Relaxed surfaces of TaIr3 (Pm-3m)

Miller indices refer to the conventional cell with roughly a = 3.9 Å. A slab's termination, or an adsorbate's site, needn't be the most stable one. Unless it was free, the lattice is the bulk crystal's, which may come from another functional.

A (111) slab (21 Ir and 7 Ta atoms), relaxed in r2SCAN:
28
Lattice="5.5127 0 0 2.7564 4.7742 0 0 0 28.4034" pbc="T T F"
Ta 0 0 7.536
Ir 4.163 2.403 7.51
Ir 6.863 2.403 7.51
Ir 5.513 4.742 7.51
Ta 5.513 3.183 9.624
Ir 1.371 0.792 9.708
Ir 4.141 0.792 9.708
Ir 2.756 3.191 9.708
Ta 2.756 1.591 11.969
Ir 5.513 1.592 11.95
Ir 4.135 3.978 11.95
Ir 6.891 3.978 11.95
Ta 0 0 14.202
Ir 2.756 0 14.202
Ir 1.378 2.387 14.202
Ir 4.135 2.387 14.202
Ta 5.513 3.183 16.435
Ir 1.378 0.796 16.453
Ir 4.134 0.796 16.453
Ir 2.756 3.183 16.453
Ir 5.513 1.583 18.695
Ir 4.128 3.982 18.695
Ir 6.898 3.982 18.695
Ta 2.756 1.591 18.779
Ta 0 0 20.867
Ir 2.756 0.033 20.893
Ir 1.406 2.371 20.893
Ir 4.106 2.371 20.893

A (221) slab (48 Ir and 16 Ta atoms), relaxed in r2SCAN:
64
Lattice="5.5127 0 0 0 16.5382 0 0 0 25.2949" pbc="T T F"
Ir 1.399 1.297 7.602
Ir 4.114 1.297 7.602
Ta 0 7.245 8.238
Ir 2.756 7.254 8.195
Ir 0 15.594 8.204
Ta 2.756 15.647 8.245
Ir 1.396 5.058 8.794
Ir 4.117 5.058 8.794
Ir 1.341 13.36 8.822
Ir 4.172 13.36 8.822
Ta 2.756 2.74 9.341
Ir 0 2.765 9.439
Ta 0 11.091 9.48
Ir 2.756 11.051 9.484
Ir 1.374 8.772 9.929
Ir 4.139 8.772 9.929
Ir 1.376 0.452 10.108
Ir 4.137 0.452 10.108
Ta 2.756 6.42 10.632
Ir 0 6.453 10.651
Ta 0 14.672 10.666
Ir 2.756 14.712 10.74
Ir 1.38 4.126 11.365
Ir 4.133 4.126 11.365
Ir 1.374 12.401 11.371
Ir 4.138 12.401 11.371
Ta 2.756 10.077 11.929
Ir 2.756 1.841 11.989
Ta 0 1.874 12.001
Ir 0 10.097 11.96
Ir 1.368 7.8 12.621
Ir 4.144 7.8 12.621
Ir 1.368 16.088 12.674
Ir 4.144 16.088 12.674
Ta 0 5.476 13.294
Ir 2.756 5.509 13.306
Ir 0 13.791 13.335
Ta 2.756 13.811 13.366
Ir 1.38 3.225 13.93
Ir 4.133 3.225 13.93
Ir 1.374 11.488 13.924
Ir 4.138 11.488 13.924
Ir 0 0.897 14.644
Ta 0 9.216 14.629
Ir 2.756 9.177 14.555
Ta 2.756 0.93 14.663
Ir 1.376 6.899 15.187
Ir 4.137 6.899 15.187
Ir 1.374 15.117 15.366
Ir 4.139 15.117 15.366
Ta 0 12.798 15.815
Ir 2.756 12.838 15.811
Ir 0 4.585 15.856
Ta 2.756 4.611 15.954
Ir 1.396 2.292 16.501
Ir 4.117 2.292 16.501
Ir 1.341 10.529 16.473
Ir 4.172 10.529 16.473
Ta 2.756 8.241 17.05
Ta 0 0.105 17.057
Ir 2.756 0.096 17.1
Ir 0 8.295 17.091
Ir 1.399 6.054 17.692
Ir 4.114 6.054 17.692

A (110) slab (36 Ir and 12 Ta atoms), relaxed in r2SCAN:
48
Lattice="5.5127 0 0 0 7.7962 0 0 0 31.4382" pbc="T T F"
Ir 1.345 5.847 7.615
Ir 4.167 5.847 7.615
Ir 2.756 3.903 8.927
Ta 0 3.982 8.904
Ta 0 7.712 8.904
Ir 2.756 7.792 8.927
Ir 1.377 1.949 10.135
Ir 4.136 1.949 10.135
Ir 1.371 5.847 10.234
Ir 4.142 5.847 10.234
Ir 0 0.007 11.581
Ta 2.756 0.044 11.583
Ir 0 3.891 11.581
Ta 2.756 3.855 11.583
Ir 1.373 1.949 12.962
Ir 4.139 1.949 12.962
Ir 1.389 5.847 12.961
Ir 4.124 5.847 12.961
Ta 0 3.913 14.348
Ir 2.756 3.904 14.345
Ta 0 7.781 14.348
Ir 2.756 7.791 14.345
Ir 1.377 1.949 15.71
Ir 4.136 1.949 15.71
Ir 1.379 5.847 15.728
Ir 4.133 5.847 15.728
Ir 0 0.005 17.093
Ta 2.756 0.015 17.09
Ir 0 3.893 17.093
Ta 2.756 3.883 17.09
Ir 1.368 1.949 18.477
Ir 4.145 1.949 18.477
Ir 1.383 5.847 18.476
Ir 4.13 5.847 18.476
Ta 0 3.942 19.856
Ir 2.756 3.906 19.857
Ta 0 7.753 19.856
Ir 2.756 7.789 19.857
Ir 1.386 1.949 21.205
Ir 4.127 1.949 21.205
Ir 1.379 5.847 21.303
Ir 4.133 5.847 21.303
Ir 0 0.005 22.511
Ta 2.756 0.084 22.534
Ta 2.756 3.814 22.534
Ir 0 3.893 22.511
Ir 1.411 1.949 23.823
Ir 4.102 1.949 23.823

A (211) slab (42 Ir and 14 Ta atoms), relaxed in r2SCAN:
56
Lattice="5.5127 0 0 0 13.5034 0 0 0 26.0397" pbc="T T F"
Ir 1.382 0.116 7.584
Ir 4.131 0.116 7.584
Ta 0 2.214 8.342
Ir 2.756 2.237 8.329
Ta 0 9.001 8.433
Ir 2.756 9.061 8.366
Ir 1.34 4.499 9.123
Ir 4.173 4.499 9.123
Ir 1.351 11.24 9.084
Ir 4.162 11.24 9.084
Ta 2.756 6.766 9.743
Ta 2.756 0.012 9.792
Ir 0 6.742 9.769
Ir 0 13.486 9.849
Ir 1.365 8.993 10.649
Ir 4.148 8.993 10.649
Ir 1.368 2.254 10.659
Ir 4.145 2.254 10.659
Ta 0 4.505 11.406
Ir 2.756 4.511 11.437
Ta 0 11.25 11.404
Ir 2.756 11.255 11.473
Ir 1.378 -0.001 12.226
Ir 4.135 -0.001 12.226
Ir 1.392 6.759 12.192
Ir 4.121 6.759 12.192
Ir 0 2.251 13.02
Ta 2.756 2.251 13.02
Ir 0 9.002 13.02
Ta 2.756 9.002 13.02
Ir 1.378 4.502 13.814
Ir 4.135 4.502 13.814
Ir 1.392 11.246 13.847
Ir 4.121 11.246 13.847
Ir 2.756 6.75 14.567
Ta 0 6.754 14.636
Ta 0 13.499 14.634
Ir 2.756 13.494 14.603
Ir 1.368 2.247 15.381
Ir 4.145 2.247 15.381
Ir 1.365 9.012 15.391
Ir 4.148 9.012 15.391
Ir 0 4.518 16.191
Ta 2.756 4.489 16.247
Ta 2.756 11.239 16.296
Ir 0 11.262 16.271
Ir 1.34 0.002 16.916
Ir 4.173 0.002 16.916
Ir 1.351 6.765 16.956
Ir 4.162 6.765 16.956
Ta 0 9.004 17.607
Ta 0 2.288 17.698
Ir 2.756 2.264 17.71
Ir 2.756 8.943 17.674
Ir 1.382 4.385 18.456
Ir 4.131 4.385 18.456
